Relaxed point defects in MgZn4O5 (Cmc21)

Each is one defect in a periodic cell, named by the atoms that it adds and removes. Nearby atoms may have rearranged, and its site needn't be the most stable one. Unless it was free, the lattice is the bulk crystal's, which may come from another functional.

O in place of one Mg atom (Mg7O41Zn32, charge -1, atomic moments summing to 0.9 μB), loosely relaxed in r2SCAN:
80
Lattice="-8.1014 -2.8065 5.1938 8.1014 2.8065 5.1938 -8.1014 8.4195 0" pbc="T T T"
O -3.245 1.87 1.971
O -4.865 4.647 1.999
O -8.113 4.682 1.99
O -1.635 4.686 1.989
O -9.723 7.427 1.96
O -6.474 7.435 1.963
O -3.23 7.48 1.981
Mg -0.007 3.668 2.466
Zn -4.866 0.926 2.567
Zn -1.657 0.865 2.581
Zn 1.688 0.88 2.591
Zn -6.501 3.726 2.592
Zn -3.241 3.721 2.625
Zn -11.361 6.543 2.601
Zn -4.849 6.539 2.576
Mg -8.098 6.555 2.595
Zn -1.62 6.55 2.642
O 0.011 1.775 2.677
O -6.321 -1.978 4.428
O -8.135 1.151 4.509
O -0.013 3.805 4.532
O -4.882 0.936 4.55
O -1.703 0.861 4.608
O 1.738 0.865 4.616
O -12.956 3.687 4.605
O -3.251 3.717 4.598
O 3.225 3.744 4.595
O -9.726 3.783 4.576
O -6.499 3.772 4.581
O -11.323 6.54 4.575
O -8.082 6.515 4.556
O -4.839 6.513 4.556
O -1.626 6.544 4.611
O 1.591 6.546 4.602
O -3.2 9.325 4.567
O 0.014 9.298 4.582
Mg 0.014 1.829 4.842
Zn -4.907 -0.957 5.154
Zn -3.243 1.827 5.211
Zn 3.297 1.858 5.193
Zn 4.914 4.643 5.178
Zn -14.607 4.719 5.175
Zn -11.387 4.696 5.193
Mg -8.112 4.684 5.213
Zn -4.849 4.679 5.206
Zn -1.618 4.657 5.194
Zn 1.599 4.66 5.186
Zn -9.703 7.449 5.206
Zn -6.459 7.449 5.203
Zn 3.212 7.446 5.215
Zn -3.258 7.481 5.203
Mg -0.016 7.467 5.222
Zn -1.573 10.324 5.171
Zn -9.901 1.985 5.252
Zn -6.335 1.969 5.252
O -8.089 0.08 5.432
O 0.007 1.845 6.953
O -4.841 -0.932 7.146
O -6.478 1.868 7.181
O -3.248 1.871 7.178
O 3.251 1.875 7.16
O -8.108 4.672 7.177
O -4.878 4.663 7.185
O -1.608 4.653 7.199
O 1.588 4.661 7.192
O -9.687 7.45 7.176
O -6.495 7.419 7.165
O -3.259 7.46 7.186
Zn 1.574 0.919 7.72
Mg -0.002 3.638 7.658
Zn -4.842 0.922 7.822
Zn -1.55 0.945 7.751
Zn -6.497 3.729 7.825
Zn -3.251 3.732 7.784
Mg -8.097 6.535 7.819
Zn -4.88 6.544 7.83
Zn -1.633 6.536 7.786
Zn -11.326 6.567 7.786
O -1.728 0.863 9.662
O -3.257 3.731 9.767

O in place of one Mg atom (Mg7O41Zn32, charge -3, atomic moments summing to 0.9 μB), loosely relaxed in r2SCAN:
80
Lattice="-8.1014 -2.8065 5.1938 8.1014 2.8065 5.1938 -8.1014 8.4195 0" pbc="T T T"
O -3.226 1.836 1.95
O -8.117 4.615 2.038
O -4.934 4.601 2.021
O -1.689 4.723 2.046
O -9.715 7.404 1.989
O -6.502 7.409 2.008
O -3.314 7.502 2.048
Mg -0.002 3.688 2.395
Zn -4.856 0.911 2.563
Zn -1.647 0.86 2.584
Zn 1.678 0.865 2.602
Zn -3.265 3.709 2.562
Zn -11.349 6.492 2.634
Mg -8.111 6.484 2.623
Zn -4.884 6.471 2.63
Zn -1.656 6.579 2.589
O 0.012 1.774 2.681
Zn -6.551 3.571 2.743
O -8.125 2.035 3.901
O -6.352 -2.001 4.457
O -4.928 0.942 4.545
O -3.247 3.687 4.539
O 0.016 3.803 4.497
O 1.726 0.845 4.637
O -1.707 0.852 4.621
O -13.005 3.689 4.64
O 3.283 3.709 4.554
O -8.092 6.478 4.584
O -4.818 6.517 4.61
O -11.367 6.564 4.604
O -1.602 6.58 4.575
O 1.623 6.58 4.573
O -3.209 9.301 4.612
O 0.002 9.261 4.604
O -9.852 3.818 4.711
O -6.394 3.807 4.696
Mg 0.01 1.841 4.84
Zn -1.628 4.672 5.049
Zn 4.966 4.642 5.15
Zn 1.658 4.677 5.058
Zn -4.962 -0.932 5.162
Zn -9.605 1.769 5.203
Zn -6.629 1.764 5.193
Zn -3.288 1.825 5.186
Zn 3.288 1.855 5.205
Mg -8.117 4.585 5.192
Zn -14.64 4.701 5.209
Zn -9.718 7.427 5.219
Zn -6.469 7.419 5.228
Zn 3.264 7.436 5.236
Zn -1.577 10.307 5.191
Zn -11.45 4.712 5.258
Zn -4.788 4.658 5.265
Mg 0.011 7.427 5.268
Zn -3.216 7.454 5.261
O -8.115 0.431 5.584
O 0.012 1.88 6.944
O -1.704 4.63 7.005
O 1.698 4.632 7.016
O -4.851 -0.949 7.159
O 3.267 1.836 7.176
O -6.424 1.91 7.229
O -3.224 1.858 7.154
O -8.115 4.679 7.167
O -4.837 4.701 7.24
O -9.687 7.429 7.187
O -6.493 7.428 7.197
O -3.192 7.419 7.239
Mg -0.002 3.753 7.518
Zn -1.534 0.947 7.743
Zn -4.835 0.93 7.775
Zn 1.553 0.948 7.755
Zn -3.23 3.714 7.798
Zn -6.478 3.76 7.785
Mg -8.094 6.515 7.834
Zn -11.333 6.577 7.835
Zn -4.852 6.573 7.866
Zn -1.571 6.365 7.953
O -1.721 0.806 9.639
O -3.211 3.731 9.779

O in place of one Zn atom (Mg8O41Zn31, charge +2), loosely relaxed in r2SCAN:
80
Lattice="-8.1014 -2.8065 5.1938 8.1014 2.8065 5.1938 -8.1014 8.4195 0" pbc="T T T"
O -3.24 1.885 1.947
O -0.016 1.867 1.948
O -8.121 4.714 1.952
O -4.877 4.673 1.959
O -1.622 4.671 1.972
O -9.707 7.506 1.961
O -6.504 7.478 1.966
O -3.268 7.46 2.02
Zn -1.635 0.937 2.608
Zn 1.57 0.913 2.61
Zn -4.872 0.989 2.564
Zn -6.516 3.744 2.575
Mg -0.016 3.724 2.604
Zn -3.25 3.751 2.578
Zn -4.917 6.521 2.607
Zn -1.61 6.519 2.627
Mg -8.113 6.562 2.611
O -4.864 0.96 4.549
O -1.641 1.107 4.518
O -0.006 9.357 4.509
O -6.444 -1.859 4.588
O -8.096 0.901 4.559
O 1.622 0.941 4.585
O -9.703 3.732 4.577
O -6.493 3.734 4.558
O 0.003 3.724 4.576
O 3.24 3.748 4.587
O -12.951 3.762 4.58
O -3.252 3.771 4.557
O -7.965 6.468 4.553
O -4.865 6.545 4.585
O -1.619 6.547 4.596
O 1.602 6.562 4.565
O -3.247 9.338 4.625
O -11.051 6.698 4.977
Mg -8.112 -0.957 5.174
Zn -9.701 1.836 5.187
Zn -6.505 1.885 5.189
Zn -3.25 1.895 5.168
Mg 0.012 1.86 5.211
Zn 3.22 1.884 5.18
Mg -8.092 4.648 5.208
Zn -14.598 4.677 5.183
Zn -4.883 4.657 5.18
Zn -1.614 4.667 5.194
Zn 1.608 4.692 5.187
Zn 4.872 4.682 5.165
Zn -3.24 7.434 5.201
Zn -6.483 7.496 5.196
Mg -0.006 7.498 5.18
Zn 3.232 7.456 5.173
Zn -1.598 10.304 5.154
Zn -5.004 -0.794 5.29
Zn -11.312 4.471 5.289
O -9.972 7.289 5.378
O -4.897 -0.919 7.211
O -6.513 1.857 7.167
O -3.272 1.891 7.15
O -0.006 1.868 7.175
O 3.239 1.893 7.199
O -8.131 4.677 7.166
O -4.89 4.687 7.163
O -1.618 4.677 7.174
O 1.594 4.68 7.163
O -9.851 7.442 7.174
O -6.497 7.496 7.175
O -3.246 7.499 7.216
Zn -3.229 9.386 7.515
Zn -1.653 0.981 7.732
Mg -8.102 6.539 7.732
Zn 1.618 0.936 7.797
Zn -4.88 0.988 7.813
Zn -6.505 3.728 7.776
Mg -0.007 3.743 7.786
Zn -3.256 3.775 7.764
Zn -4.886 6.546 7.781
Zn -1.599 6.544 7.781
Zn -11.467 6.492 7.862
O -1.619 0.926 9.707
O -3.237 3.747 9.749

O in place of one Zn atom (Mg8O41Zn31, charge -2), loosely relaxed in r2SCAN:
80
Lattice="-8.1014 -2.8065 5.1938 8.1014 2.8065 5.1938 -8.1014 8.4195 0" pbc="T T T"
O -3.232 1.889 1.964
O -0.088 1.916 2.035
O -8.103 4.698 1.999
O -4.863 4.665 2.003
O -1.616 4.679 2.006
O -6.497 7.426 1.978
O -9.689 7.496 1.966
O -3.236 7.486 1.976
Zn 1.667 0.981 2.352
Zn -4.862 0.899 2.572
Zn -1.652 0.923 2.629
O 3.306 1.941 2.595
Zn -6.484 3.723 2.646
Zn -3.238 3.725 2.633
Mg -0.003 3.756 2.624
Zn -1.625 6.548 2.605
Zn -11.381 6.6 2.574
Mg -8.12 6.559 2.641
Zn -4.851 6.556 2.601
O -6.767 -2.178 4.352
O -4.848 1.217 4.441
O 1.564 0.897 4.537
O -11.163 6.461 4.463
O -8.127 0.92 4.574
O -1.605 0.953 4.606
O -12.933 3.678 4.572
O -9.714 3.73 4.614
O 0.006 3.744 4.582
O -6.53 3.771 4.614
O -3.207 3.781 4.603
O 3.246 3.857 4.601
O -8.079 6.53 4.591
O -4.835 6.523 4.575
O -1.596 6.539 4.583
O 1.6 6.573 4.586
O -3.13 9.317 4.599
O -0.007 9.271 4.554
Zn 3.248 1.871 4.872
Zn -6.464 1.82 5.182
Zn -3.251 1.842 5.191
Zn -9.718 1.878 5.218
Mg 0.018 1.866 5.156
Zn -14.569 4.513 5.219
Zn -4.87 4.639 5.183
Zn -11.372 4.731 5.176
Mg -8.129 4.691 5.217
Zn -1.603 4.687 5.223
Zn 1.617 4.696 5.214
Zn 4.895 4.679 5.197
Zn 3.254 7.431 5.22
Zn -9.755 7.492 5.187
Zn -6.464 7.492 5.151
Zn -3.227 7.478 5.192
Mg -0.014 7.458 5.232
Zn -1.57 10.317 5.19
Mg -8.041 -0.919 5.258
O -6.074 -1.338 5.439
O 3.259 1.893 6.991
O 0.02 1.91 7.128
O -6.464 7.45 7.149
O -6.513 1.89 7.18
O -3.191 1.91 7.179
O -8.113 4.699 7.179
O -4.863 4.67 7.176
O -1.595 4.699 7.202
O 1.577 4.689 7.175
O -9.663 7.502 7.178
O -3.232 7.475 7.163
Zn 1.693 0.956 7.624
Zn -4.843 1.025 7.766
Zn -1.576 0.951 7.799
Mg 0.002 3.742 7.81
Zn -6.491 3.752 7.796
Zn -3.226 3.769 7.788
Zn -11.29 6.565 7.76
Mg -8.077 6.559 7.793
Zn -4.84 6.555 7.783
Zn -1.625 6.571 7.84
O -1.58 0.971 9.781
O -3.224 3.754 9.767

O in place of one Zn atom (Mg8O41Zn31, charge -4), loosely relaxed in r2SCAN:
80
Lattice="-8.1014 -2.8065 5.1938 8.1014 2.8065 5.1938 -8.1014 8.4195 0" pbc="T T T"
O -3.387 1.806 1.743
O 0.151 1.829 1.691
O -9.68 7.473 1.804
O -8.087 4.645 1.997
O -1.611 4.648 2.007
O -6.441 7.427 2.006
O -3.246 7.411 2
O -4.797 4.598 2.082
Zn -1.607 0.928 2.287
Zn -4.868 0.912 2.603
Zn 1.598 0.904 2.556
Mg -8.118 6.547 2.582
Zn -1.611 6.495 2.617
Zn -11.269 6.589 2.565
Zn -3.108 3.513 2.743
Zn -6.457 3.75 2.706
Zn -4.849 6.478 2.665
Mg -0.167 3.49 2.769
O -1.569 2.262 3.63
O -11.454 6.399 4.45
O -6.418 -1.905 4.528
O -8.099 0.943 4.497
O 1.477 0.959 4.539
O 3.194 3.668 4.528
O -7.916 6.364 4.461
O -4.851 0.936 4.583
O -12.925 3.67 4.632
O -9.697 3.697 4.63
O -1.591 6.53 4.605
O 1.669 6.522 4.629
O -4.883 6.558 4.632
O -6.529 3.669 4.675
O -3.366 3.802 4.726
O 0.169 9.236 4.666
O -3.373 9.273 4.651
O 0.078 3.804 4.771
Zn -1.604 10.246 4.86
Mg -8.056 -0.954 4.971
Zn 4.85 4.631 4.986
Zn -4.737 -0.956 5.16
Zn -9.692 1.819 5.245
Zn -3.079 1.784 5.154
Mg -0.266 1.784 5.168
Zn 3.132 1.822 5.185
Zn -1.65 4.612 5.194
Zn -14.508 4.696 5.229
Zn -11.307 4.686 5.206
Mg -8.119 4.668 5.241
Zn -3.237 7.429 5.223
Mg 0.042 7.404 5.244
Zn -6.605 7.502 5.173
Zn -6.497 1.791 5.261
Zn -4.968 4.701 5.27
Zn 1.697 4.665 5.279
Zn 3.284 7.437 5.3
O -1.698 0.554 5.595
O -4.852 -0.991 7.153
O -6.646 1.752 7.244
O 0.079 1.936 7.217
O 3.251 1.856 7.151
O -8.082 4.63 7.211
O -1.645 4.696 7.197
O -3.215 7.449 7.193
O -6.472 7.455 7.177
O -3.409 1.951 7.286
O -4.962 4.702 7.253
O 1.623 4.712 7.251
Zn -1.673 0.793 7.514
Zn -4.938 0.891 7.741
Mg -0.009 3.772 7.728
Zn 1.627 0.924 7.75
Zn -6.5 3.611 7.841
Zn -3.29 3.789 7.782
Zn -11.376 6.486 7.799
Mg -8.012 6.469 7.872
Zn -1.607 6.543 7.854
Zn -4.845 6.579 7.856
O -9.693 7.29 7.93
O -1.599 0.978 9.667
O -3.225 3.767 9.77

O in place of one Zn atom (Mg8O41Zn31, charge +1, atomic moments summing to 0.9 μB), loosely relaxed in r2SCAN:
80
Lattice="-8.1014 -2.8065 5.1938 8.1014 2.8065 5.1938 -8.1014 8.4195 0" pbc="T T T"
O -3.242 1.877 1.947
O -0.015 1.875 1.94
O -8.12 4.712 1.947
O -4.877 4.673 1.963
O -1.614 4.666 1.973
O -9.701 7.497 1.958
O -6.504 7.478 1.966
O -3.259 7.464 2.023
Zn -1.63 0.935 2.599
Zn 1.568 0.917 2.606
Zn -4.87 0.987 2.578
Zn -6.51 3.748 2.582
Zn -3.248 3.75 2.581
Mg -0.013 3.727 2.601
Zn -4.908 6.526 2.611
Zn -1.612 6.517 2.621
Mg -8.112 6.557 2.611
O -1.629 1.106 4.515
O -7.939 6.453 4.535
O -0.007 9.36 4.503
O -6.444 -1.861 4.593
O -8.096 0.9 4.554
O -4.865 0.946 4.56
O 1.617 0.949 4.584
O -9.702 3.733 4.573
O -6.495 3.728 4.563
O 0.005 3.726 4.571
O -12.946 3.771 4.575
O -3.251 3.765 4.561
O 3.235 3.762 4.585
O -4.862 6.55 4.587
O -1.608 6.556 4.595
O 1.605 6.571 4.565
O -3.256 9.349 4.642
O -11.148 6.643 4.927
Mg -8.108 -0.955 5.171
Zn -9.703 1.842 5.189
Zn -6.501 1.875 5.188
Zn -3.251 1.89 5.172
Mg 0.012 1.866 5.21
Zn 3.207 1.907 5.191
Mg -8.096 4.648 5.205
Zn -14.595 4.67 5.186
Zn -4.881 4.665 5.177
Zn -1.617 4.671 5.188
Zn 1.603 4.704 5.192
Zn 4.87 4.69 5.167
Zn -3.24 7.435 5.201
Zn -6.481 7.504 5.198
Mg -0.001 7.504 5.177
Zn 3.234 7.474 5.178
Zn -1.599 10.31 5.155
Zn -4.951 -0.833 5.277
Zn -11.309 4.513 5.277
O -10 7.236 5.373
O -4.9 -0.922 7.217
O -6.513 1.861 7.168
O -3.273 1.894 7.153
O -0.007 1.867 7.174
O 3.24 1.888 7.207
O -8.127 4.68 7.163
O -4.884 4.688 7.162
O -1.616 4.679 7.17
O 1.591 4.675 7.171
O -9.852 7.444 7.197
O -6.502 7.494 7.182
O -3.247 7.501 7.215
Zn -3.224 9.385 7.539
Zn -1.659 0.966 7.726
Mg -8.114 6.54 7.723
Zn 1.616 0.933 7.804
Zn -4.882 0.98 7.807
Zn -6.497 3.734 7.779
Mg -0.012 3.74 7.784
Zn -3.253 3.774 7.769
Zn -4.884 6.548 7.782
Zn -1.603 6.544 7.78
Zn -11.464 6.495 7.871
O -1.616 0.933 9.705
O -3.24 3.757 9.751

O in place of one Zn atom (Mg8O41Zn31, charge -1, atomic moments summing to 0.9 μB), loosely relaxed in r2SCAN:
80
Lattice="-8.1014 -2.8065 5.1938 8.1014 2.8065 5.1938 -8.1014 8.4195 0" pbc="T T T"
O -3.239 1.883 1.977
O -0.032 1.886 2.01
O -8.102 4.702 1.982
O -4.866 4.676 1.992
O -1.613 4.664 2.002
O -9.686 7.499 1.969
O -6.494 7.47 1.976
O -3.23 7.477 1.969
O 3.25 1.884 2.498
Zn -4.866 0.904 2.573
Zn -1.646 0.927 2.619
Zn 1.607 0.937 2.58
Zn -6.488 3.733 2.623
Zn -3.244 3.736 2.62
Mg -0.001 3.744 2.623
Zn -1.62 6.54 2.599
Zn -11.362 6.592 2.595
Mg -8.115 6.556 2.633
Zn -4.845 6.561 2.596
O -6.642 -2.048 4.415
O -4.902 1.079 4.487
O -11.179 6.463 4.485
O -8.125 0.935 4.568
O 1.568 0.909 4.627
O -1.614 0.953 4.596
O -12.926 3.687 4.574
O -9.697 3.72 4.594
O -3.235 3.727 4.598
O -0.002 3.732 4.583
O -6.513 3.773 4.596
O 3.244 3.828 4.59
O -8.07 6.533 4.587
O -4.839 6.536 4.572
O -1.6 6.536 4.578
O 1.598 6.566 4.584
O -3.139 9.329 4.577
O 0.025 9.321 4.563
Zn 3.277 1.876 4.94
Mg -8.07 -0.886 5.245
Zn -3.282 1.801 5.186
Zn -9.726 1.875 5.213
Zn -6.493 1.867 5.187
Mg -0.014 1.874 5.199
Zn -14.538 4.527 5.224
Zn -11.338 4.713 5.169
Mg -8.12 4.686 5.21
Zn -4.864 4.656 5.184
Zn -1.628 4.674 5.206
Zn 1.614 4.689 5.206
Zn 4.885 4.674 5.198
Zn 3.252 7.429 5.206
Zn -9.751 7.487 5.185
Zn -6.464 7.466 5.189
Zn -3.223 7.487 5.185
Mg -0.014 7.472 5.213
Zn -1.581 10.315 5.199
O -5.937 -1.091 5.252
O 3.273 1.892 7.019
O -6.514 1.881 7.177
O -3.221 1.882 7.171
O 0.01 1.904 7.171
O -8.108 4.695 7.176
O -4.865 4.674 7.172
O -1.612 4.686 7.184
O 1.589 4.683 7.176
O -9.673 7.498 7.178
O -6.467 7.459 7.19
O -3.23 7.484 7.155
Zn 1.683 0.955 7.555
Zn -11.307 6.557 7.74
Zn -1.608 0.938 7.807
Zn -4.867 0.977 7.761
Zn -6.486 3.744 7.795
Zn -3.237 3.749 7.781
Mg -0.007 3.759 7.805
Mg -8.089 6.551 7.793
Zn -4.823 6.55 7.785
Zn -1.624 6.562 7.817
O -1.571 0.97 9.788
O -3.228 3.741 9.762

O in place of one Zn atom (Mg8O41Zn31, charge -3, atomic moments summing to 0.9 μB), loosely relaxed in r2SCAN:
80
Lattice="-8.1014 -2.8065 5.1938 8.1014 2.8065 5.1938 -8.1014 8.4195 0" pbc="T T T"
O -3.351 1.828 1.801
O 0.099 1.832 1.756
O -9.687 7.45 1.805
O -8.098 4.648 1.988
O -1.622 4.6 2.044
O -6.464 7.435 1.988
O -3.24 7.408 1.986
O -4.828 4.614 2.054
Zn -1.615 0.888 2.306
Zn -4.864 0.912 2.61
Zn 1.6 0.903 2.557
Mg -8.121 6.54 2.597
Zn -4.862 6.498 2.639
Zn -1.619 6.48 2.62
Zn -11.279 6.573 2.573
Zn -3.192 3.567 2.719
Zn -6.477 3.743 2.686
Mg -0.14 3.505 2.783
O -1.575 2.04 3.815
O -6.444 -1.899 4.549
O -8.094 0.94 4.527
O 1.527 0.955 4.547
O 3.215 3.69 4.53
O -11.447 6.419 4.463
O -7.919 6.377 4.48
O -4.837 0.932 4.592
O -12.943 3.679 4.611
O -9.705 3.685 4.63
O -1.592 6.523 4.603
O 1.654 6.529 4.618
O -4.867 6.556 4.608
O -3.332 9.28 4.611
O 0.118 9.252 4.61
O -6.52 3.67 4.658
O -3.346 3.805 4.688
O 0.076 3.783 4.752
Zn -1.606 10.256 4.885
Mg -8.067 -0.947 5.026
Zn 4.851 4.648 5.043
Zn -4.762 -0.968 5.159
Zn -3.106 1.797 5.156
Mg -0.149 1.796 5.225
Zn 3.179 1.832 5.177
Zn -1.64 4.623 5.209
Zn -14.541 4.679 5.208
Zn -11.318 4.685 5.187
Mg -8.12 4.661 5.227
Zn -4.956 4.702 5.247
Zn -3.233 7.434 5.217
Mg 0.029 7.423 5.229
Zn -6.57 7.492 5.167
Zn -9.696 1.817 5.264
Zn -6.484 1.803 5.265
Zn 1.69 4.673 5.265
Zn 3.271 7.447 5.271
O -1.645 0.523 5.58
O 3.252 1.863 7.147
O -4.86 -0.977 7.152
O -6.629 1.758 7.248
O -3.362 1.938 7.22
O 0.066 1.924 7.239
O -8.106 4.63 7.198
O -4.953 4.683 7.232
O -1.638 4.68 7.203
O 1.628 4.697 7.24
O -3.22 7.445 7.187
O -6.474 7.464 7.171
Zn -1.658 0.866 7.583
Zn -4.918 0.905 7.742
Zn 1.646 0.92 7.775
Zn -6.516 3.632 7.831
Zn -3.289 3.783 7.786
Mg -0.002 3.773 7.761
Zn -11.372 6.483 7.769
Mg -8.044 6.489 7.816
Zn -4.853 6.563 7.831
O -9.709 7.376 7.786
Zn -1.611 6.537 7.85
O -1.608 0.983 9.686
O -3.227 3.762 9.77

Mg in place of one O atom (Mg9O39Zn32, charge +2), loosely relaxed in r2SCAN:
80
Lattice="-8.1014 -2.8065 5.1938 8.1014 2.8065 5.1938 -8.1014 8.4195 0" pbc="T T T"
O -8.046 4.662 1.922
O -9.716 7.442 1.925
O -6.485 7.469 1.938
O -3.285 7.474 1.923
O 0.107 1.849 1.99
O -4.842 4.633 1.997
O -1.588 4.618 1.966
O -3.21 1.804 2.14
Zn 1.834 0.942 2.504
Zn -11.341 6.507 2.53
Mg -8.094 6.537 2.546
Zn -1.504 0.861 2.614
Zn -6.471 3.714 2.625
Zn -3.215 3.72 2.628
Mg 0.052 3.716 2.615
Zn -4.883 6.535 2.581
Zn -1.704 6.514 2.558
Zn -4.806 0.828 2.789
O -6.501 -1.955 4.526
O 1.644 0.918 4.501
O -9.731 3.644 4.517
O 1.702 6.414 4.496
O -11.329 6.456 4.509
O -8.126 6.513 4.513
O -1.59 6.524 4.531
O -3.273 9.329 4.469
O -0.012 9.256 4.506
O -8.108 0.851 4.61
O -1.599 0.896 4.593
O -6.507 3.723 4.618
O -3.232 3.722 4.62
O 0.029 3.674 4.582
O 3.258 3.754 4.622
O -4.87 6.509 4.557
O -4.854 0.771 4.889
Zn -11.337 4.584 5.137
Mg -8.166 4.661 5.115
Zn -1.574 4.67 5.135
Mg 0.046 7.407 5.142
Zn -6.502 7.467 5.132
Zn -3.235 7.46 5.115
Zn -1.634 10.203 5.134
Mg -8.068 -1.017 5.217
Zn -9.747 1.797 5.176
Mg 0.028 1.8 5.182
Zn 3.246 1.832 5.175
Zn -6.541 1.866 5.159
Zn -3.168 1.862 5.162
Zn -14.626 4.593 5.15
Zn -4.867 4.665 5.18
Zn -9.743 7.431 5.171
Zn 3.251 7.518 5.249
Zn -4.86 -1.308 5.3
Zn 1.565 4.538 5.394
Zn 4.956 4.526 5.395
Mg -4.85 0.629 7.019
O -8.234 4.717 7.079
O -1.467 4.691 7.125
O -6.547 7.419 7.122
O -3.248 7.431 7.106
O -0.033 1.835 7.158
O 3.225 1.849 7.167
O -6.379 1.864 7.238
O -3.358 1.898 7.247
O -4.871 4.601 7.199
O -9.867 7.49 7.154
O 1.684 4.601 7.335
Zn -6.662 3.852 7.62
Zn -3.08 3.895 7.639
Zn 1.605 0.869 7.742
Zn -4.895 6.549 7.732
Zn -11.576 6.576 7.665
Mg -8.217 6.571 7.738
Zn -1.592 6.573 7.732
Zn -1.662 0.926 7.819
Mg 0.036 3.668 7.84
Zn -4.853 2.541 8.696
O -3.319 3.609 9.701
O -4.88 6.498 9.713
O -1.592 0.891 9.797

Mg in place of one O atom (Mg9O39Zn32, charge +4), loosely relaxed in r2SCAN:
80
Lattice="-8.1014 -2.8065 5.1938 8.1014 2.8065 5.1938 -8.1014 8.4195 0" pbc="T T T"
O -3.191 1.922 1.941
O -8.059 4.738 1.918
O -6.371 7.594 1.911
O -3.397 7.601 1.889
O -0.003 1.883 2.01
O -4.856 4.677 1.964
O -1.616 4.691 1.957
O -9.666 7.493 2.07
Zn -4.867 1.168 2.463
Zn -6.482 3.754 2.598
Zn -3.225 3.778 2.606
Mg -0.017 3.759 2.609
Zn -11.248 6.5 2.582
Mg -8.039 6.541 2.611
Zn -1.653 6.523 2.56
Zn -1.675 0.963 2.656
Zn -4.844 6.427 2.731
Zn 1.227 0.782 2.887
Zn -2.873 9.168 2.905
Zn -4.834 -0.722 4.36
O -4.848 1.117 4.497
O -9.513 3.626 4.5
O -1.698 6.568 4.528
O -0.218 9.263 4.487
O -8.028 0.853 4.592
O -1.619 0.922 4.622
O 0.001 3.717 4.563
O 3.249 3.747 4.632
O -6.447 3.774 4.565
O -3.228 3.765 4.571
O -4.896 6.549 4.648
O -8.108 6.564 4.585
O 1.603 6.591 4.552
O 1.587 0.941 4.73
O -12.971 3.874 4.716
O -11.465 6.448 4.73
O -3.311 9.34 4.729
O -6.332 -1.955 4.753
Zn -11.073 4.452 4.98
Mg -8.026 -0.977 5.24
Zn -9.655 1.767 5.189
Zn -6.505 1.928 5.194
Zn -3.21 1.922 5.211
Zn -4.837 4.639 5.237
Mg -8.03 4.683 5.178
Zn -1.61 4.687 5.156
Zn 1.561 4.72 5.185
Zn 4.93 4.715 5.176
Mg -0.06 7.421 5.161
Zn -9.767 7.475 5.197
Zn 3.237 7.471 5.193
Mg -0.06 1.908 5.294
Zn 3.196 1.913 5.316
Zn -3.277 7.412 5.316
Zn -6.495 7.451 5.308
Zn -1.683 10.34 5.306
Mg -12.967 5.615 5.961
O -1.572 4.65 7.13
O -8.175 4.692 7.129
O 1.555 4.708 7.145
O -6.508 1.883 7.18
O -3.222 1.885 7.194
O -0.001 1.863 7.25
O -4.876 4.683 7.218
O -9.769 7.483 7.183
O -3.202 7.442 7.291
O -6.482 7.452 7.295
O 3.262 1.904 7.38
Mg -8.137 6.532 7.717
Zn -1.495 6.496 7.707
Zn -1.631 0.932 7.85
Zn 1.568 0.899 7.778
Mg 0.007 3.738 7.828
Zn -6.543 3.792 7.775
Zn -3.198 3.816 7.776
Zn -4.841 6.522 7.855
Zn -4.87 1.377 7.957
O -3.238 3.774 9.749
O -1.558 0.925 9.818
Zn -6.756 7.296 10.176

Mg in place of one O atom (Mg9O39Zn32, charge +3, atomic moments summing to 0.5 μB), loosely relaxed in r2SCAN:
80
Lattice="-8.1014 -2.8065 5.1938 8.1014 2.8065 5.1938 -8.1014 8.4195 0" pbc="T T T"
O -8.058 4.656 1.914
O -9.674 7.469 1.936
O -6.472 7.469 1.947
O -3.278 7.465 1.93
O 0.092 1.863 2.003
O -4.847 4.632 1.969
O -1.586 4.62 1.955
O -3.194 1.841 2.137
Zn -11.254 6.475 2.482
Zn -1.535 0.879 2.634
Zn -6.475 3.741 2.622
Mg 0.048 3.733 2.62
Zn -3.217 3.755 2.628
Mg -8.082 6.513 2.55
Zn -4.872 6.513 2.577
Zn -1.675 6.493 2.559
Zn 1.612 0.838 2.661
Zn -4.823 0.924 2.655
O -6.54 -1.951 4.515
O -9.735 3.646 4.533
O -12.976 3.695 4.537
O 1.696 6.399 4.471
O -11.252 6.452 4.498
O -8.106 6.515 4.515
O -4.858 6.515 4.546
O -1.589 6.537 4.527
O 0.007 9.265 4.518
Zn -4.84 -1.171 4.644
O -8.12 0.859 4.624
O -1.606 0.905 4.607
O 1.636 0.92 4.607
O -6.509 3.74 4.612
O -3.236 3.745 4.612
O 0.009 3.688 4.581
O -3.263 9.337 4.573
O -4.862 0.802 4.84
O 3.244 3.753 4.754
Zn -3.161 1.902 5.148
Zn -11.339 4.59 5.144
Mg -8.169 4.662 5.123
Zn -1.586 4.69 5.149
Mg 0.054 7.408 5.135
Mg -8.081 -1 5.229
Zn -9.779 1.794 5.17
Mg -0.001 1.833 5.209
Zn -6.576 1.899 5.151
Zn -14.605 4.605 5.158
Zn -4.87 4.67 5.179
Zn -9.698 7.448 5.186
Zn -6.484 7.427 5.161
Zn -3.229 7.429 5.15
Zn 3.241 7.491 5.213
Zn -1.585 10.231 5.153
Zn 3.246 1.844 5.25
Zn 1.52 4.572 5.402
Zn 4.969 4.559 5.39
Mg -4.859 0.573 6.867
O -8.223 4.712 7.086
O -1.505 4.676 7.132
O -6.522 7.407 7.136
O -3.237 7.414 7.125
O -6.357 1.824 7.231
O -3.392 1.845 7.232
O -0.067 1.852 7.171
O -4.875 4.605 7.183
O -9.825 7.491 7.171
O 3.236 1.834 7.298
O 1.633 4.627 7.341
Zn -6.641 3.847 7.616
Zn 1.529 0.848 7.695
Zn -3.116 3.861 7.651
Zn -1.688 0.936 7.832
Zn -11.337 6.457 7.818
Zn -4.875 6.53 7.755
Mg -8.17 6.556 7.755
Zn -1.582 6.55 7.752
Mg 0.003 3.68 7.858
Zn -4.886 2.414 8.677
O -3.333 3.588 9.682
O -1.593 0.9 9.801
